Relaxed structures from a DFT study of a Ge dangling bond (backed by three Ge) near the interface of GeO2 on Ge(001)

They can include metastable forms and reference structures, such as a clean host or a free molecule. Learned potentials proposed many of the starting structures, and made any amorphous part.

A reaction's end (Ge124H7O63, charge +1), relaxed in HSE06:
194
Lattice="11.3532 0 0 0 11.3532 0 0.4811 -0.3806 28.5721" pbc="T T T"
H 4.404 9.337 0.072
O 4.935 4.956 0.202
O 5.81 0.528 0.555
O 8.594 8.241 0.804
O 3.161 2.838 0.852
H 11.153 5.439 1.01
Ge 2.332 7.29 1.087
Ge 7.184 1.36 1.31
Ge 9.692 9.533 1.335
Ge 1.953 1.669 1.43
Ge 10.178 4.379 1.523
Ge 3.917 9.22 1.498
Ge 4.28 4.021 1.554
Ge 7.453 7.124 1.651
H 0.828 7.685 1.732
Ge 0.159 2.755 2.75
Ge 3.034 11.202 2.71
Ge 8.553 11.224 2.692
Ge 5.915 2.776 2.836
Ge 2.959 5.594 2.815
Ge 5.748 8.355 2.88
Ge 11.329 8.562 2.926
Ge 8.723 5.596 3.021
Ge 10.066 1.27 4.102
Ge 4.481 1.263 4.175
Ge 1.506 4.187 4.221
Ge 1.581 9.907 4.219
Ge 7.17 9.863 4.209
Ge 7.255 4.162 4.323
Ge 4.402 6.915 4.3
Ge 10.133 6.994 4.381
Ge 3.006 2.73 5.548
Ge 8.701 2.689 5.618
Ge 2.975 8.408 5.629
Ge 8.629 8.471 5.639
Ge 0.095 11.266 5.62
Ge 5.809 5.536 5.726
Ge 0.189 5.564 5.745
Ge 5.834 11.262 5.687
Ge 1.562 1.339 6.992
Ge 7.277 1.313 7.077
Ge 4.384 4.101 7.082
Ge 10.081 4.122 7.071
Ge 1.597 7.004 7.108
Ge 7.24 7.014 7.054
Ge 4.397 9.826 7.055
Ge 10.058 9.849 7.077
Ge 2.964 -0.089 8.42
Ge 8.656 5.579 8.44
Ge 8.666 -0.094 8.518
Ge 0.169 2.725 8.47
Ge 5.836 2.713 8.48
Ge 3.003 5.56 8.506
Ge 5.824 8.416 8.478
Ge 11.487 8.412 8.475
Ge 4.383 1.301 9.864
Ge 10.114 1.319 9.909
Ge 1.568 4.139 9.912
Ge 7.247 4.177 9.861
Ge 4.433 6.986 9.908
Ge 10.062 6.979 9.881
Ge 1.577 9.838 9.853
Ge 7.231 9.831 9.916
Ge 5.763 -0.115 11.296
Ge 11.538 -0.127 11.295
Ge 3.007 2.719 11.317
Ge 8.691 2.793 11.262
Ge 5.836 5.55 11.315
Ge 11.483 5.566 11.294
Ge 3.005 8.44 11.276
Ge 8.653 8.395 11.314
Ge 7.188 1.398 12.581
Ge 1.575 7.009 12.647
Ge 1.617 1.257 12.728
Ge 4.407 4.154 12.749
Ge 7.227 6.973 12.736
Ge 10.119 9.809 12.696
Ge 10.092 4.163 12.754
Ge 4.371 9.836 12.779
Ge 8.614 -0.03 13.886
Ge 5.835 2.721 14.148
Ge 11.561 2.688 14.086
Ge 2.953 5.607 14.092
Ge 5.773 8.37 14.15
Ge 11.574 8.385 14.13
Ge 8.671 5.607 14.166
Ge 2.981 -0.115 14.279
Ge 7.304 9.867 15.307
Ge 10.053 1.25 15.366
Ge 1.614 4.121 15.495
Ge 7.245 4.167 15.556
Ge 4.268 7.024 15.616
Ge 10.174 6.968 15.567
Ge 4.508 1.264 15.656
Ge 1.546 9.774 15.72
Ge 9.162 8.955 16.558
Ge 10.885 10.772 16.715
Ge 8.928 2.881 16.769
Ge 6.017 -0.225 16.899
Ge 3.323 3.037 16.913
Ge 11.336 5.261 16.894
Ge 5.633 5.457 16.875
O 10.068 4.104 17.285
Ge 2.944 8.399 17.265
O 4.49 4.246 17.493
H 6.905 0.626 17.804
H 0.57 5.607 18.241
O 6.383 6.416 18.169
O 8.409 8.836 18.165
O 10.828 0.141 18.345
O 8.444 2.154 18.31
O 2.518 2.486 18.387
Ge 4.694 9.72 18.379
O 2.08 7.406 18.526
O 3.968 11.078 19.25
O 10.666 7.484 19.303
O 6.766 3.91 19.565
O 5.502 8.72 19.603
O 1.114 9.691 19.647
Ge 6.363 7.212 19.725
Ge 9.198 8.396 19.65
Ge 8.258 3.01 19.808
Ge 0.952 7.961 19.752
Ge 11.106 10.761 19.892
Ge 2.63 2.973 20.055
O 9.668 3.957 20.164
O 3.874 4.169 20.265
O 7.96 7.468 20.424
O 1.148 3.757 20.495
O 9.741 9.831 20.494
Ge 5.525 4.409 20.709
Ge 3.994 0.234 20.901
O 5.663 6.133 20.924
O 11.576 0.659 20.969
O 2.918 1.583 21.058
O 8.045 1.903 21.135
O 5.617 0.687 21.346
Ge 10.971 3.847 21.31
O 1.228 7.518 21.416
O 3.527 10.246 21.897
Ge 6.59 1.914 22.094
O 10.883 5.357 22.136
O 5.894 3.516 22.163
O 5.712 8.423 22.544
Ge 11.305 1.04 22.643
O 10.704 2.668 22.558
Ge 0.425 6.695 22.738
Ge 4.457 9.503 23.157
O 10.188 -0.109 23.276
O 3.418 2.91 23.626
O 7.725 6.407 23.644
O 10.471 7.528 23.601
O 1.364 0.986 23.666
O 7 1.534 23.728
Ge 6.139 7.158 23.696
O 1.723 6.248 23.824
O 4.698 6.124 23.871
H 3.969 3.573 24.052
O 3.266 8.608 24.066
O 5.073 10.797 24.154
Ge 3.218 6.914 24.448
Ge 6.595 0.112 24.63
Ge 2.132 2.251 24.582
Ge 9.241 6.7 24.56
O 7.959 10.378 24.61
Ge 9.567 -0.297 24.898
O 0.959 3.501 24.883
O 10.024 5.234 25.112
O 6.036 8.177 25.126
H 9.562 0.991 25.695
O 10.416 9.764 25.697
O 2.833 1.55 26.019
Ge 11.217 4.288 25.957
O 8.718 7.582 25.99
O 3.12 6.653 26.181
O 6.435 0.674 26.28
O 1.688 10.249 26.45
Ge 7.088 7.992 26.481
O 10.352 3.023 26.808
Ge 11.569 9.462 26.93
O 0.54 7.755 26.979
Ge 2.676 0.181 27.062
O 0.857 5.101 27.165
Ge 1.789 6.58 27.312
O 6.389 6.617 27.29
O 6.886 9.436 27.444
O 4.201 10.783 27.462
Ge 5.943 10.927 27.522
O 8.027 4.281 27.709
Ge 9.333 3.222 28.223
Ge 6.925 5.429 28.446
O 1.801 0.674 28.491
O 10.946 9.896 28.514
O 8.647 1.634 28.569

A reaction's end (Ge124H7O63, charge +1), relaxed in HSE06:
194
Lattice="11.3532 0 0 0 11.3532 0 0.4811 -0.3806 28.5721" pbc="T T T"
O 8.324 1.974 0.071
H 4.338 9.282 0.075
O 4.868 5.025 0.213
O 5.87 0.539 0.569
O 3.154 2.832 0.889
O 8.479 8.357 0.89
Ge 7.256 1.359 1.313
Ge 10.533 4.73 1.279
Ge 2.002 7.393 1.279
Ge 9.759 9.503 1.346
Ge 1.919 1.689 1.468
Ge 4.249 4.058 1.544
Ge 3.834 9.146 1.496
Ge 7.451 7.103 1.661
Ge 0.063 2.85 2.679
Ge 0.181 8.358 2.679
Ge 3.027 11.175 2.718
Ge 8.609 11.21 2.719
Ge 5.926 2.788 2.819
Ge 2.888 5.636 2.813
Ge 8.825 5.512 2.904
Ge 5.716 8.339 2.879
Ge 4.482 1.262 4.128
Ge 10.091 1.299 4.083
Ge 1.503 9.868 4.144
Ge 1.491 4.161 4.182
Ge 10.16 7.009 4.237
Ge 7.173 9.848 4.167
Ge 7.281 4.2 4.263
Ge 4.374 6.908 4.294
Ge 3.006 2.724 5.543
Ge 8.701 2.703 5.6
Ge 2.939 8.427 5.607
Ge 8.661 8.444 5.59
Ge 0.101 11.255 5.6
Ge 5.812 5.535 5.709
Ge 0.18 5.591 5.698
Ge 5.839 11.255 5.67
Ge 1.562 1.324 6.965
Ge 7.277 1.319 7.044
Ge 10.09 4.142 7.03
Ge 7.255 7.017 7.011
Ge 4.388 9.825 7.018
Ge 10.053 9.845 7.038
Ge 4.387 4.101 7.059
Ge 1.588 7.003 7.079
Ge 2.966 -0.09 8.421
Ge 8.659 5.584 8.434
Ge 8.664 -0.1 8.505
Ge 0.172 2.727 8.451
Ge 5.836 2.712 8.478
Ge 3 5.559 8.496
Ge 5.83 8.415 8.457
Ge 11.48 8.414 8.469
Ge 7.25 4.176 9.845
Ge 1.576 9.834 9.838
Ge 4.384 1.3 9.854
Ge 10.114 1.319 9.883
Ge 1.567 4.136 9.895
Ge 4.435 6.989 9.882
Ge 10.062 6.982 9.87
Ge 7.228 9.83 9.897
Ge 5.765 -0.116 11.302
Ge 11.536 -0.125 11.294
Ge 3.004 2.717 11.325
Ge 8.692 2.789 11.262
Ge 5.838 5.554 11.312
Ge 11.486 5.566 11.297
Ge 3.008 8.438 11.277
Ge 8.652 8.397 11.319
Ge 7.195 1.391 12.578
Ge 1.582 7.005 12.642
Ge 1.617 1.25 12.727
Ge 4.414 4.153 12.742
Ge 10.094 4.16 12.748
Ge 7.225 6.975 12.733
Ge 10.125 9.805 12.694
Ge 4.372 9.835 12.776
Ge 8.617 -0.037 13.905
Ge 11.561 2.687 14.1
Ge 2.959 5.604 14.104
Ge 11.584 8.383 14.139
Ge 5.844 2.719 14.153
Ge 8.672 5.604 14.172
Ge 5.772 8.369 14.164
Ge 2.981 -0.12 14.291
Ge 7.3 9.864 15.324
Ge 10.055 1.25 15.377
Ge 1.617 4.121 15.5
Ge 7.249 4.168 15.56
Ge 4.265 7.028 15.625
Ge 10.175 6.968 15.565
Ge 4.515 1.262 15.652
Ge 1.55 9.772 15.734
Ge 9.163 8.95 16.575
Ge 10.884 10.772 16.735
Ge 8.928 2.881 16.791
Ge 6.014 -0.223 16.918
Ge 3.329 3.032 16.921
Ge 11.341 5.265 16.906
Ge 5.637 5.462 16.889
O 10.078 4.101 17.282
Ge 2.948 8.399 17.294
O 4.491 4.248 17.488
H 6.909 0.636 17.809
O 6.378 6.43 18.174
O 8.425 8.81 18.181
O 8.443 2.164 18.329
H 0.575 5.613 18.251
O 10.817 0.138 18.359
O 2.544 2.453 18.387
Ge 4.696 9.724 18.41
O 2.084 7.402 18.542
O 10.68 7.468 19.328
O 3.965 11.076 19.273
O 6.765 3.922 19.574
O 5.522 8.726 19.617
O 1.108 9.689 19.63
Ge 6.364 7.207 19.745
Ge 9.21 8.375 19.674
Ge 8.256 3.024 19.832
Ge 0.963 7.96 19.782
Ge 11.104 10.757 19.909
Ge 2.63 2.958 20.057
O 9.663 3.98 20.164
O 3.875 4.154 20.255
O 1.136 3.747 20.433
O 7.965 7.447 20.436
O 9.741 9.819 20.505
Ge 5.518 4.404 20.721
Ge 3.992 0.233 20.93
O 5.639 6.13 20.923
O 11.578 0.654 20.978
O 2.906 1.578 21.071
O 8.043 1.916 21.154
O 5.617 0.707 21.336
Ge 10.985 3.868 21.295
O 1.259 7.545 21.444
O 3.527 10.238 21.913
Ge 6.587 1.916 22.119
O 10.931 5.386 22.099
O 5.889 3.52 22.176
O 10.717 2.692 22.537
O 5.685 8.404 22.569
Ge 11.296 1.058 22.651
Ge 0.445 6.714 22.765
Ge 4.445 9.498 23.19
O 10.129 -0.045 23.265
O 10.456 7.551 23.558
O 1.352 0.978 23.672
O 6.996 1.533 23.747
O 3.405 2.895 23.664
O 7.709 6.421 23.666
Ge 6.118 7.162 23.747
O 4.676 6.14 23.949
O 1.722 6.271 23.871
H 3.938 3.57 24.093
O 3.254 8.626 24.113
O 5.076 10.814 24.145
Ge 9.243 6.732 24.548
Ge 3.201 6.939 24.544
Ge 2.107 2.24 24.612
O 7.965 10.378 24.627
Ge 6.598 0.105 24.651
Ge 9.568 -0.277 24.907
O 0.918 3.478 24.877
O 10.052 5.28 25.086
O 6.036 8.213 25.152
O 10.501 9.794 25.613
H 9.552 0.993 25.734
O 2.802 1.528 26.046
Ge 11.202 4.293 25.966
O 8.74 7.657 25.959
O 6.443 0.658 26.3
O 3.098 6.709 26.275
Ge 7.102 7.997 26.495
O 1.73 10.197 26.52
O 10.279 3.062 26.787
O 0.498 7.742 26.95
Ge 11.562 9.453 26.92
Ge 2.677 0.168 27.106
O 0.903 5.074 27.141
O 6.481 6.539 27.207
Ge 1.748 6.594 27.403
O 6.871 9.411 27.489
O 4.218 10.807 27.515
H 9.671 6.362 27.586
Ge 5.959 10.922 27.556
O 7.898 4.081 27.854
H 9.989 5.965 28.132
Ge 9.398 3.248 28.32
O 1.796 0.663 28.53
Ge 6.919 5.393 28.451
O 10.851 9.902 28.459
